Relaxed point defects in STeSr2 (R-3m)

Each is one defect in a periodic cell, named by the atoms that it adds and removes. Nearby atoms may have rearranged, and its site needn't be the most stable one. Unless it was free, the lattice is the bulk crystal's, which may come from another functional.

One S vacancy (S11Sr24Te12, charge +2), loosely relaxed in r2SCAN+rVV10:
47
Lattice="-8.9413 2.5811 -7.3588 -2.2353 -9.0339 -7.3588 -11.1766 1.2906 7.3588" pbc="T T T"
Te -11.184 -3.91 -11.125
Sr -11.175 -6.454 -9.051
Sr -6.723 -6.454 -9.048
Sr -13.431 -2.613 -9.035
Sr -8.949 -2.598 -9.048
S -13.401 -5.171 -7.365
S -8.964 -5.177 -7.375
S -11.15 -1.291 -7.397
S -17.886 -5.182 -7.326
Sr -13.378 0.018 -5.781
Sr -8.986 -7.734 -5.701
Sr -15.599 -3.867 -5.692
Sr -11.189 -3.918 -5.7
Sr -6.751 -3.899 -5.744
Sr -4.686 -7.613 -5.594
Sr -19.899 -3.746 -5.558
Sr -8.934 -0.252 -5.596
Te -11.127 1.317 -3.787
Te -6.74 1.302 -3.768
Te -4.565 -2.635 -3.74
Te -13.382 -2.481 -3.734
Te -15.544 1.264 -3.732
Te -15.603 -6.462 -3.599
Te -11.218 -6.476 -3.581
Te -6.801 -6.425 -3.635
Te -8.962 -2.678 -3.633
Te -17.778 -2.524 -3.625
Sr -13.407 -4.905 -1.77
Sr -2.451 -1.418 -1.813
Sr -17.657 2.455 -1.771
Sr -6.741 -1.292 -1.675
Sr -11.158 -1.243 -1.666
Sr -13.36 2.573 -1.667
Sr -8.969 -5.18 -1.585
Sr -15.589 -1.259 -1.62
S -15.636 -3.886 -0.005
S -11.193 -3.868 0.034
S -6.702 -3.871 -0.005
S -17.887 0.015 -0.005
S -13.378 0.018 0.012
S -8.943 0.01 -0.005
S -4.455 0.021 -0.039
Sr -13.398 -2.563 1.681
Sr -8.911 -2.545 1.668
Sr -15.623 1.292 1.682
Sr -11.166 1.295 1.686
Te -11.161 -1.251 3.76

One S vacancy (S11Sr24Te12, charge +1, atomic moments summing to 0.2 μB), relaxed in r2SCAN+rVV10:
47
Lattice="-8.9413 2.5811 -7.3588 -2.2353 -9.0339 -7.3588 -11.1766 1.2906 7.3588" pbc="T T T"
Te -11.177 -3.887 -11.082
Sr -11.178 -6.453 -9.039
Sr -6.714 -6.452 -9.039
Sr -13.422 -2.6 -9.031
Sr -8.944 -2.592 -9.039
S -13.406 -5.165 -7.362
S -8.952 -5.17 -7.369
S -11.164 -1.298 -7.38
S -17.874 -5.173 -7.344
Sr -8.965 -7.736 -5.7
Sr -4.57 -7.681 -5.657
Sr -15.618 -3.869 -5.693
Sr -11.181 -3.898 -5.7
Sr -6.724 -3.884 -5.724
Sr -8.935 -0.12 -5.657
Sr -13.394 0.009 -5.736
Sr -20.005 -3.807 -5.637
Te -6.744 -6.444 -3.666
Te -17.833 -2.555 -3.661
Te -8.951 -2.62 -3.667
Te -4.511 -2.604 -3.704
Te -13.393 -2.538 -3.701
Te -15.599 1.282 -3.702
Te -11.151 1.301 -3.732
Te -6.723 1.3 -3.721
Te -15.622 -6.459 -3.645
Te -11.193 -6.462 -3.635
Sr -13.409 -5.039 -1.71
Sr -2.34 -1.353 -1.729
Sr -11.164 -1.262 -1.666
Sr -6.726 -1.291 -1.672
Sr -17.772 2.52 -1.71
Sr -13.379 2.575 -1.667
Sr -8.951 -5.169 -1.631
Sr -15.619 -1.276 -1.643
S -15.641 -3.874 -0.004
S -11.181 -3.862 0.014
S -6.702 -3.871 -0.004
S -17.88 0.005 -0.004
S -13.392 0.01 0.003
S -8.939 0.005 -0.004
S -4.47 0.013 -0.022
Sr -13.401 -2.568 1.673
Sr -8.923 -2.56 1.665
Sr -15.631 1.292 1.674
Sr -11.166 1.293 1.674
Te -11.166 -1.273 3.716

One Te vacancy (S12Sr24Te11, charge +2), relaxed in r2SCAN+rVV10:
47
Lattice="-8.9413 2.5811 -7.3588 -2.2353 -9.0339 -7.3588 -11.1766 1.2906 7.3588" pbc="T T T"
Te -11.185 -3.858 -11.043
Sr -6.69 -6.453 -9.062
Sr -13.428 -2.581 -9.059
Sr -8.929 -2.576 -9.062
Sr -11.17 -6.454 -9.05
S -17.909 -5.151 -7.392
S -11.174 -1.274 -7.386
S -13.379 -5.183 -7.335
S -8.968 -5.182 -7.339
S -4.486 -5.158 -7.342
S -15.625 -1.281 -7.34
S -6.705 -1.316 -7.341
Sr -8.83 -7.811 -5.846
Sr -11.176 -3.749 -5.844
Sr -4.483 -7.752 -5.666
Sr -20.122 -3.877 -5.679
Sr -15.626 -3.886 -5.689
Sr -6.712 -3.881 -5.694
Sr -13.411 -0.005 -5.68
Sr -8.95 -0.014 -5.666
Te -15.524 -6.454 -3.691
Te -6.823 -6.461 -3.676
Te -13.363 -2.667 -3.684
Te -9.002 -2.686 -3.677
Te -17.868 -2.581 -3.7
Te -4.468 -2.583 -3.685
Te -11.186 1.278 -3.669
Te -6.695 1.273 -3.687
Te -15.694 1.369 -3.687
Sr -15.644 -1.294 -1.69
Sr -11.177 -1.316 -1.681
Sr -6.709 -1.31 -1.702
Sr -2.225 -1.29 -1.674
Sr -13.43 2.585 -1.681
Sr -13.518 -5.102 -1.525
Sr -8.834 -5.105 -1.517
Sr -17.88 2.45 -1.523
S -13.381 -7.731 -0.03
S -11.177 -3.91 -0.035
S -13.431 -0.016 -0.029
S -8.938 0.029 0.023
S -4.451 -0.014 -0.028
Sr -11.28 1.224 1.507
Sr -13.403 -2.568 1.69
Sr -8.938 -2.564 1.671
Sr -15.628 1.284 1.69
Te -11.111 -1.193 3.67

One Sr vacancy (S12Sr23Te12, charge -1, atomic moments summing to 0.6 μB), relaxed in r2SCAN+rVV10:
47
Lattice="-8.9413 2.5811 -7.3588 -2.2353 -9.0339 -7.3588 -11.1766 1.2906 7.3588" pbc="T T T"
Te -11.202 -3.946 -11.032
Sr -6.78 -6.444 -9.009
Sr -8.97 -2.651 -9.007
Sr -13.414 -2.645 -9.028
S -17.9 -5.153 -7.362
S -11.181 -1.298 -7.373
S -13.563 -5.081 -7.27
S -8.788 -5.074 -7.272
Sr -9.012 -7.701 -5.811
Sr -11.177 -3.953 -5.812
Sr -4.479 -7.718 -5.724
Sr -20.147 -3.888 -5.688
Sr -15.664 -3.851 -5.678
Sr -6.673 -3.852 -5.687
Sr -13.41 0.003 -5.745
Sr -8.924 -0.018 -5.721
Te -11.181 -6.454 -3.686
Te -6.728 -6.468 -3.706
Te -15.656 -6.445 -3.671
Te -17.893 -2.587 -3.661
Te -8.964 -2.596 -3.707
Te -4.469 -2.578 -3.654
Te -13.36 -2.541 -3.686
Te -15.589 1.316 -3.686
Te -11.092 1.339 -3.67
Te -6.785 1.309 -3.674
Sr -8.943 -5.163 -1.672
Sr -13.406 -5.148 -1.673
Sr -15.624 -1.276 -1.668
Sr -6.764 -1.257 -1.67
Sr -2.238 -1.292 -1.673
Sr -17.868 2.58 -1.673
Sr -11.109 -1.258 -1.635
Sr -13.351 2.622 -1.636
S -15.626 -3.856 -0.029
S -11.179 -3.89 -0.002
S -6.711 -3.874 -0.012
S -17.859 0.012 -0.027
S -13.402 0.006 -0.002
S -4.48 0.001 -0.015
S -8.946 -0.169 0.09
Sr -11.123 1.322 1.576
Sr -13.414 -2.599 1.674
Sr -8.932 -2.605 1.679
Sr -15.666 1.302 1.677
Te -11.174 -1.307 3.688
S -11.182 1.288 7.332

S in place of one Sr atom (S13Sr23Te12, charge -4), relaxed in r2SCAN+rVV10:
48
Lattice="-8.9413 2.5811 -7.3588 -2.2353 -9.0339 -7.3588 -11.1766 1.2906 7.3588" pbc="T T T"
Te -11.195 -3.858 -11.076
Sr -13.453 -2.653 -9.064
Sr -6.727 -6.464 -9.032
Sr -8.96 -2.593 -9.034
S -11.14 -6.434 -7.509
S -17.964 -5.146 -7.372
S -13.959 -4.896 -7.369
S -8.372 -4.832 -7.368
S -11.186 -1.285 -7.416
Sr -9.151 -7.611 -5.999
Sr -11.167 -4.122 -6
Sr -4.476 -7.745 -5.672
Sr -20.186 -3.91 -5.663
Sr -6.529 -3.77 -5.653
Sr -13.417 -0.003 -5.734
Sr -8.945 -0.005 -5.672
Sr -15.777 -3.814 -5.639
Te -6.776 -6.445 -3.784
Te -8.965 -2.648 -3.784
Te -15.582 -6.471 -3.709
Te -13.397 -2.613 -3.737
Te -4.39 -2.535 -3.652
Te -15.67 1.323 -3.734
Te -11.19 1.281 -3.743
Te -6.702 1.27 -3.72
Te -11.171 -6.449 -3.586
Te -17.934 -2.613 -3.636
Sr -13.404 -5.161 -1.684
Sr -8.934 -5.159 -1.675
Sr -15.627 -1.279 -1.708
Sr -11.137 -1.299 -1.74
Sr -6.789 -1.289 -1.707
Sr -2.213 -1.277 -1.663
Sr -17.881 2.588 -1.684
Sr -13.398 2.62 -1.739
S -13.413 -0.001 -0.074
S -4.472 -0.011 -0.055
S -11.201 -3.951 -0.012
S -15.541 -3.852 -0.026
S -6.71 -3.872 -0.024
S -8.984 -0.611 -0.01
S -0.027 -0.015 -0.008
S -17.812 0.082 -0.028
Sr -10.94 1.426 1.324
Sr -13.35 -2.573 1.646
Sr -15.607 1.339 1.648
Sr -8.957 -2.724 1.723
Te -11.161 -1.225 3.646

S in place of one Sr atom (S13Sr23Te12, charge +1, atomic moments summing to 0.6 μB), relaxed in r2SCAN+rVV10:
48
Lattice="-8.9413 2.5811 -7.3588 -2.2353 -9.0339 -7.3588 -11.1766 1.2906 7.3588" pbc="T T T"
S -11.175 -6.453 -14.674
Te -11.158 -3.913 -10.955
S -11.188 -6.462 -10.492
Sr -6.7 -6.384 -8.898
Sr -13.487 -2.631 -8.925
Sr -8.879 -2.611 -8.899
S -11.182 -1.296 -7.353
S -17.914 -5.161 -7.333
S -13.56 -5.079 -7.252
S -8.791 -5.076 -7.263
S -15.673 -1.307 -7.333
Sr -9.009 -7.698 -5.77
Sr -4.508 -7.723 -5.755
Sr -11.171 -3.953 -5.771
Sr -20.084 -3.852 -5.762
Sr -13.461 -0.028 -5.782
Sr -8.943 -0.044 -5.753
Sr -15.661 -3.854 -5.612
Sr -6.683 -3.858 -5.634
Te -11.196 -6.461 -3.661
Te -6.683 -6.478 -3.681
Te -8.953 -2.553 -3.678
Te -13.333 -2.508 -3.667
Te -15.541 1.323 -3.666
Te -15.728 -6.462 -3.642
Te -17.928 -2.609 -3.626
Te -4.464 -2.578 -3.631
Te -11.165 1.299 -3.611
Te -6.731 1.327 -3.597
Sr -8.945 -5.166 -1.677
Sr -13.42 -5.148 -1.685
Sr -15.626 -1.278 -1.692
Sr -17.873 2.568 -1.685
Sr -11.097 -1.33 -1.561
Sr -6.786 -1.331 -1.566
Sr -2.236 -1.291 -1.643
Sr -13.406 2.671 -1.559
S -15.598 -3.854 0.029
S -11.19 -3.9 0.025
S -17.843 0.034 0.029
S -13.397 0.009 -0.005
S -4.478 -0.002 0.006
S -8.943 -0.17 0.107
Sr -13.407 -2.516 1.602
Sr -15.589 1.26 1.601
Sr -11.121 1.323 1.601
Sr -8.932 -2.602 1.747
Te -11.224 -1.352 3.717

S in place of one Sr atom (S13Sr23Te12, charge -1, atomic moments summing to 0.6 μB), loosely relaxed in r2SCAN+rVV10:
48
Lattice="-8.9413 2.5811 -7.3588 -2.2353 -9.0339 -7.3588 -11.1766 1.2906 7.3588" pbc="T T T"
Te -11.14 -3.934 -11.112
Sr -6.729 -6.469 -9.047
Sr -13.327 -2.734 -9.007
Sr -8.969 -2.665 -8.973
S -11.959 -5.436 -7.863
S -17.872 -5.192 -7.4
S -15.617 -1.336 -7.38
S -11.146 -1.294 -7.367
S -13.963 -5.16 -7.324
S -8.679 -5.074 -7.277
Sr -9.014 -7.695 -5.879
Sr -4.47 -7.755 -5.761
Sr -13.386 -0.006 -5.764
Sr -20.107 -3.944 -5.737
Sr -11.013 -3.854 -5.668
Sr -6.596 -3.866 -5.695
Sr -8.889 0.003 -5.701
Sr -15.78 -3.799 -5.599
Te -15.681 1.259 -3.781
Te -15.591 -6.475 -3.715
Te -11.148 -6.484 -3.704
Te -6.691 -6.493 -3.736
Te -13.363 -2.573 -3.724
Te -8.848 -2.584 -3.677
Te -4.397 -2.644 -3.652
Te -11.111 1.332 -3.715
Te -6.715 1.295 -3.696
Te -17.947 -2.571 -3.649
Sr -13.504 2.49 -1.819
Sr -13.383 -5.176 -1.713
Sr -8.891 -5.195 -1.698
Sr -15.632 -1.306 -1.7
Sr -11.081 -1.268 -1.696
Sr -6.69 -1.269 -1.681
Sr -2.203 -1.302 -1.691
Sr -17.877 2.544 -1.696
S -15.584 -3.877 -0.061
S -11.163 -3.928 -0.052
S -13.39 -0.025 -0.067
S -8.91 -0.24 0.045
S -17.829 0.004 -0.03
S -4.452 -0.011 -0.046
Sr -11.036 1.324 1.467
Sr -8.954 -2.656 1.61
Sr -13.385 -2.583 1.591
Sr -15.618 1.274 1.679
Te -11.171 -1.335 3.642
S -11.156 1.269 7.309

S in place of one Sr atom (S13Sr23Te12, charge -3, atomic moments summing to 0.6 μB), relaxed in r2SCAN+rVV10:
48
Lattice="-8.9413 2.5811 -7.3588 -2.2353 -9.0339 -7.3588 -11.1766 1.2906 7.3588" pbc="T T T"
Te -11.197 -3.859 -11.096
Sr -6.749 -6.49 -9.054
Sr -13.436 -2.668 -9.066
Sr -8.993 -2.596 -9.056
S -10.799 -6.243 -7.666
S -17.948 -5.152 -7.389
S -11.197 -1.301 -7.407
S -13.837 -4.985 -7.331
S -8.511 -4.91 -7.323
Sr -9.087 -7.681 -5.904
Sr -11.194 -4.034 -5.908
Sr -4.478 -7.751 -5.677
Sr -20.182 -3.908 -5.675
Sr -15.761 -3.839 -5.659
Sr -6.57 -3.792 -5.654
Sr -13.421 -0.005 -5.726
Sr -8.951 -0.003 -5.677
Te -6.771 -6.455 -3.762
Te -8.975 -2.636 -3.759
Te -15.589 -6.479 -3.721
Te -13.41 -2.61 -3.729
Te -4.42 -2.551 -3.654
Te -15.673 1.307 -3.725
Te -11.186 1.284 -3.727
Te -6.704 1.268 -3.74
Te -11.179 -6.456 -3.623
Te -17.934 -2.612 -3.641
Sr -13.425 -5.166 -1.683
Sr -8.944 -5.164 -1.68
Sr -15.638 -1.286 -1.702
Sr -11.154 -1.293 -1.73
Sr -6.793 -1.266 -1.707
Sr -2.225 -1.284 -1.675
Sr -17.893 2.572 -1.682
Sr -13.402 2.603 -1.729
S -13.4 0.006 -0.065
S -15.597 -3.857 -0.034
S -11.2 -3.934 -0.029
S -6.721 -3.881 -0.03
S -9.002 -0.458 0.029
S -17.843 0.037 -0.035
S -4.489 -0.013 -0.048
S -0.03 -0.017 -0.019
Sr -10.906 1.446 1.337
Sr -13.369 -2.569 1.642
Sr -15.613 1.321 1.642
Sr -8.969 -2.697 1.7
Te -11.172 -1.227 3.636

Te in place of one Sr atom (S12Sr23Te13, charge +2), loosely relaxed in r2SCAN+rVV10:
48
Lattice="-8.9413 2.5811 -7.3588 -2.2353 -9.0339 -7.3588 -11.1766 1.2906 7.3588" pbc="T T T"
S -11.173 -6.45 -14.689
Te -11.168 -4.039 -10.866
Te -11.179 -6.447 -9.252
Sr -6.662 -6.431 -8.982
Sr -13.454 -2.567 -8.992
Sr -8.897 -2.554 -8.978
S -13.339 -5.209 -7.458
S -9.002 -5.196 -7.453
S -11.181 -1.27 -7.351
S -17.899 -5.172 -7.334
S -15.652 -1.294 -7.349
Sr -20.093 -3.858 -5.752
Sr -8.963 -7.724 -5.732
Sr -4.496 -7.729 -5.747
Sr -15.661 -3.86 -5.677
Sr -11.169 -3.9 -5.73
Sr -6.69 -3.864 -5.684
Sr -13.437 -0.013 -5.745
Sr -8.941 -0.029 -5.746
Te -15.681 -6.452 -3.704
Te -11.188 -6.459 -3.695
Te -6.692 -6.458 -3.698
Te -17.905 -2.596 -3.675
Te -13.383 -2.55 -3.709
Te -8.936 -2.57 -3.699
Te -4.466 -2.578 -3.682
Te -15.603 1.303 -3.708
Te -11.019 1.38 -3.505
Te -6.85 1.384 -3.515
Sr -13.413 -5.164 -1.696
Sr -8.95 -5.169 -1.693
Sr -15.641 -1.286 -1.7
Sr -2.225 -1.285 -1.674
Sr -17.886 2.58 -1.697
Sr -11.171 -1.344 -1.635
Sr -6.716 -1.33 -1.635
Sr -13.454 2.612 -1.635
S -8.946 0.07 -0.089
S -15.62 -3.869 0.022
S -11.195 -3.882 0.026
S -17.866 0.021 0.023
S -13.423 -0.004 -0.007
S -4.454 -0.014 0.007
Sr -13.417 -2.536 1.621
Sr -15.615 1.267 1.626
Sr -11.154 1.299 1.624
Sr -8.938 -2.597 1.682
Te -11.196 -1.326 3.656

Te in place of one Sr atom (S12Sr23Te13, charge -1, atomic moments summing to 0.6 μB), loosely relaxed in r2SCAN+rVV10:
48
Lattice="-8.9413 2.5811 -7.3588 -2.2353 -9.0339 -7.3588 -11.1766 1.2906 7.3588" pbc="T T T"
Te -11.178 -3.908 -11.115
Sr -6.655 -6.533 -9.107
Sr -13.391 -2.63 -9.027
Sr -8.993 -2.608 -8.999
Te -11.211 -5.507 -8.185
S -17.904 -5.185 -7.409
S -13.737 -5.186 -7.381
S -8.622 -5.148 -7.37
S -15.632 -1.339 -7.382
S -11.179 -1.255 -7.351
Sr -9.014 -7.754 -5.833
Sr -4.493 -7.795 -5.717
Sr -20.113 -3.939 -5.718
Sr -15.728 -3.863 -5.678
Sr -6.609 -3.859 -5.682
Sr -13.411 0.019 -5.702
Sr -8.925 0.042 -5.663
Sr -11.158 -3.735 -5.583
Te -15.573 -6.502 -3.745
Te -6.724 -6.479 -3.734
Te -11.17 -6.447 -3.738
Te -17.928 -2.611 -3.659
Te -13.45 -2.575 -3.676
Te -8.883 -2.591 -3.69
Te -4.427 -2.601 -3.67
Te -15.7 1.272 -3.733
Te -11.16 1.292 -3.701
Te -6.702 1.29 -3.692
Sr -13.459 2.51 -1.778
Sr -13.405 -5.178 -1.691
Sr -8.925 -5.191 -1.692
Sr -15.679 -1.296 -1.677
Sr -11.123 -1.256 -1.694
Sr -6.727 -1.261 -1.676
Sr -2.217 -1.302 -1.68
Sr -17.899 2.562 -1.702
S -15.608 -3.89 -0.024
S -11.186 -3.929 -0.038
S -17.881 -0.002 -0.019
S -13.418 -0.031 -0.043
S -4.471 -0.025 -0.044
S -8.941 -0.253 0.069
Sr -11.094 1.249 1.528
Sr -8.96 -2.67 1.647
Sr -13.387 -2.571 1.609
Sr -15.648 1.291 1.659
Te -11.185 -1.317 3.661
S -11.173 1.281 7.316

Sr in place of one S atom (S11Sr25Te12, charge +2), loosely relaxed in r2SCAN+rVV10:
48
Lattice="-8.9413 2.5811 -7.3588 -2.2353 -9.0339 -7.3588 -11.1766 1.2906 7.3588" pbc="T T T"
Te -11.173 -3.857 -11.04
Sr -11.171 -6.452 -9.049
Sr -6.746 -6.445 -9
Sr -13.474 -2.684 -9.024
Sr -8.952 -2.622 -9.001
S -9.001 -5.197 -7.35
S -11.2 -1.368 -7.388
S -15.64 -1.288 -7.353
S -17.766 -5.195 -7.286
S -13.406 -5.192 -7.317
S -4.482 -5.113 -7.339
S -6.668 -1.328 -7.338
Sr -13.34 0.039 -5.787
Sr -8.986 -7.749 -5.69
Sr -4.529 -7.684 -5.659
Sr -11.202 -3.91 -5.691
Sr -6.819 -3.94 -5.749
Sr -15.61 -3.849 -5.662
Sr -8.917 -0.083 -5.66
Sr -20.052 -3.836 -5.636
Te -4.683 -2.705 -3.779
Te -13.384 -2.405 -3.774
Te -15.477 1.225 -3.774
Te -6.788 -6.481 -3.669
Te -9.004 -2.639 -3.67
Te -11.13 1.313 -3.731
Te -6.691 1.285 -3.682
Te -17.845 -2.563 -3.644
Te -15.596 -6.464 -3.529
Te -11.224 -6.479 -3.513
Sr -13.369 -4.549 -1.653
Sr -2.786 -1.609 -1.737
Sr -6.825 -1.295 -1.665
Sr -11.136 -1.191 -1.662
Sr -17.327 2.309 -1.652
Sr -13.302 2.565 -1.663
Sr -8.925 -5.154 -1.578
Sr -15.638 -1.286 -1.623
S -13.401 0.006 0.041
S -8.963 0.018 0.042
S -4.55 0.017 -0.029
S -11.146 -3.758 0.071
Sr -11.171 1.292 1.642
Sr -8.901 -2.564 1.697
Sr -13.414 -2.547 1.742
Sr -15.617 1.27 1.744
Te -11.16 -1.244 3.827
Sr -11.195 1.278 5.721

Sr in place of one S atom (S11Sr25Te12, charge +4), loosely relaxed in r2SCAN+rVV10:
48
Lattice="-8.9413 2.5811 -7.3588 -2.2353 -9.0339 -7.3588 -11.1766 1.2906 7.3588" pbc="T T T"
Te -11.184 -3.893 -11.093
Sr -11.176 -6.454 -9.044
Sr -6.761 -6.445 -8.994
Sr -13.48 -2.688 -9.013
Sr -8.96 -2.64 -8.992
S -11.152 -1.318 -7.392
S -13.405 -5.195 -7.303
S -9.021 -5.214 -7.344
S -4.456 -5.172 -7.329
S -15.628 -1.282 -7.334
S -6.704 -1.287 -7.325
S -17.837 -5.194 -7.246
Sr -6.852 -3.962 -5.761
Sr -13.322 0.053 -5.82
Sr -8.991 -7.761 -5.685
Sr -11.213 -3.913 -5.687
Sr -15.587 -3.838 -5.655
Sr -4.725 -7.58 -5.527
Sr -19.879 -3.737 -5.478
Sr -8.926 -0.309 -5.527
Te -4.731 -2.734 -3.812
Te -13.371 -2.348 -3.791
Te -15.427 1.209 -3.783
Te -11.091 1.335 -3.799
Te -6.73 1.29 -3.736
Te -6.876 -6.447 -3.591
Te -9.017 -2.74 -3.594
Te -17.764 -2.514 -3.567
Te -15.567 -6.474 -3.459
Te -11.258 -6.505 -3.407
Sr -2.832 -1.642 -1.816
Sr -13.362 -4.479 -1.716
Sr -6.831 -1.301 -1.656
Sr -17.274 2.273 -1.712
Sr -15.595 -1.263 -1.57
Sr -11.129 -1.182 -1.65
Sr -13.294 2.561 -1.647
Sr -8.941 -5.166 -1.485
S -4.475 0.031 -0.035
S -11.177 -3.819 0.116
S -13.38 0.012 0.065
S -8.963 0.02 0.057
Sr -11.17 1.293 1.64
Sr -13.418 -2.554 1.747
Sr -8.878 -2.549 1.702
Sr -15.625 1.266 1.745
Te -11.155 -1.211 3.908
Sr -11.211 1.28 5.726

Sr in place of one S atom (S11Sr25Te12, charge -2), loosely relaxed in r2SCAN+rVV10:
48
Lattice="-8.9413 2.5811 -7.3588 -2.2353 -9.0339 -7.3588 -11.1766 1.2906 7.3588" pbc="T T T"
Te -11.16 -3.86 -11.042
Sr -11.171 -6.45 -9.048
Sr -6.667 -6.477 -8.987
Sr -13.463 -2.672 -9.024
Sr -8.941 -2.54 -8.987
S -8.957 -5.17 -7.353
S -15.668 -1.305 -7.356
S -17.72 -5.2 -7.3
S -13.394 -5.187 -7.345
S -4.514 -5.045 -7.3
S -11.276 -1.408 -7.345
S -6.622 -1.384 -7.299
Sr -4.495 -7.708 -5.751
Sr -8.994 -7.735 -5.689
Sr -15.615 -3.867 -5.664
Sr -11.195 -3.918 -5.688
Sr -6.765 -3.906 -5.704
Sr -20.066 -3.846 -5.74
Sr -13.418 -0.008 -5.733
Sr -8.917 -0.035 -5.75
Te -6.754 -6.483 -3.675
Te -4.585 -2.65 -3.7
Te -17.884 -2.584 -3.655
Te -8.989 -2.612 -3.675
Te -13.388 -2.471 -3.729
Te -15.539 1.258 -3.732
Te -11.149 1.301 -3.722
Te -6.686 1.301 -3.683
Te -15.597 -6.452 -3.604
Te -11.205 -6.464 -3.602
Sr -6.81 -1.292 -1.669
Sr -11.162 -1.239 -1.654
Sr -13.353 2.564 -1.653
Sr -8.993 -5.194 -1.597
Sr -13.433 -4.702 -1.584
Sr -2.641 -1.521 -1.569
Sr -15.629 -1.283 -1.629
Sr -17.487 2.333 -1.585
S -13.387 0.012 0.04
S -8.952 0.022 0.014
S -4.632 -0.025 0.013
S -11.13 -3.728 0.059
Sr -11.161 1.297 1.619
Sr -8.92 -2.561 1.692
Sr -13.405 -2.524 1.713
Sr -15.594 1.268 1.715
Te -11.154 -1.257 3.748
Sr -11.147 1.298 5.69

Sr in place of one S atom (S11Sr25Te12, charge +3, atomic moments summing to 0.2 μB), loosely relaxed in r2SCAN+rVV10:
48
Lattice="-8.9413 2.5811 -7.3588 -2.2353 -9.0339 -7.3588 -11.1766 1.2906 7.3588" pbc="T T T"
Te -11.178 -3.872 -11.044
Sr -11.172 -6.454 -9.033
Sr -6.759 -6.442 -8.982
Sr -13.474 -2.684 -9.008
Sr -8.954 -2.638 -8.983
S -11.175 -1.339 -7.374
S -17.803 -5.19 -7.257
S -13.407 -5.191 -7.298
S -9.01 -5.204 -7.33
S -4.474 -5.14 -7.318
S -15.633 -1.285 -7.333
S -6.686 -1.312 -7.318
Sr -13.338 0.041 -5.781
Sr -8.981 -7.757 -5.679
Sr -11.205 -3.903 -5.68
Sr -6.834 -3.949 -5.734
Sr -15.604 -3.84 -5.652
Sr -4.596 -7.651 -5.596
Sr -19.993 -3.803 -5.563
Sr -8.921 -0.16 -5.597
Te -4.698 -2.716 -3.776
Te -13.38 -2.391 -3.764
Te -15.464 1.219 -3.761
Te -11.12 1.319 -3.738
Te -6.706 1.284 -3.687
Te -6.814 -6.471 -3.63
Te -9.009 -2.669 -3.631
Te -17.818 -2.551 -3.606
Te -15.598 -6.463 -3.497
Te -11.224 -6.482 -3.468
Sr -2.802 -1.622 -1.751
Sr -13.371 -4.525 -1.657
Sr -17.309 2.293 -1.655
Sr -15.625 -1.281 -1.592
Sr -6.824 -1.297 -1.649
Sr -11.135 -1.194 -1.644
Sr -13.304 2.565 -1.644
Sr -8.921 -5.153 -1.536
S -4.509 0.021 -0.015
S -11.159 -3.794 0.101
S -13.396 0.006 0.062
S -8.962 0.014 0.061
Sr -11.172 1.291 1.636
Sr -8.889 -2.566 1.709
Sr -13.419 -2.553 1.753
Sr -15.625 1.265 1.753
Te -11.156 -1.245 3.865
Sr -11.195 1.28 5.65

Sr in place of one S atom (S11Sr25Te12, charge +1, atomic moments summing to 0.3 μB), relaxed in r2SCAN+rVV10:
48
Lattice="-8.9413 2.5811 -7.3588 -2.2353 -9.0339 -7.3588 -11.1766 1.2906 7.3588" pbc="T T T"
Te -11.169 -3.863 -11.06
Sr -11.157 -6.443 -9.058
Sr -6.716 -6.464 -8.994
Sr -13.463 -2.672 -9.025
Sr -8.954 -2.584 -8.994
S -11.245 -1.401 -7.36
S -15.66 -1.299 -7.355
S -17.754 -5.197 -7.299
S -13.403 -5.198 -7.332
S -8.983 -5.187 -7.347
S -4.503 -5.058 -7.324
S -6.629 -1.375 -7.322
Sr -13.382 0.017 -5.76
Sr -8.988 -7.744 -5.684
Sr -4.538 -7.673 -5.713
Sr -15.615 -3.863 -5.66
Sr -11.199 -3.914 -5.684
Sr -6.789 -3.922 -5.72
Sr -20.03 -3.823 -5.659
Sr -8.913 -0.096 -5.713
Te -6.769 -6.482 -3.671
Te -4.635 -2.678 -3.732
Te -8.994 -2.626 -3.671
Te -13.393 -2.435 -3.749
Te -15.513 1.235 -3.748
Te -11.129 1.314 -3.75
Te -6.695 1.292 -3.702
Te -15.589 -6.471 -3.56
Te -17.85 -2.564 -3.642
Te -11.221 -6.478 -3.546
Sr -2.707 -1.566 -1.658
Sr -6.807 -1.291 -1.668
Sr -11.146 -1.21 -1.668
Sr -13.325 2.564 -1.669
Sr -8.942 -5.165 -1.605
Sr -13.405 -4.621 -1.623
Sr -15.631 -1.283 -1.631
Sr -17.409 2.311 -1.617
S -13.393 0.01 0.029
S -8.965 0.023 0.025
S -4.599 -0.004 -0.004
S -11.141 -3.747 0.057
Sr -11.17 1.292 1.639
Sr -8.917 -2.56 1.699
Sr -13.41 -2.535 1.733
Sr -15.604 1.266 1.737
Te -11.164 -1.234 3.795
Sr -11.169 1.292 5.741
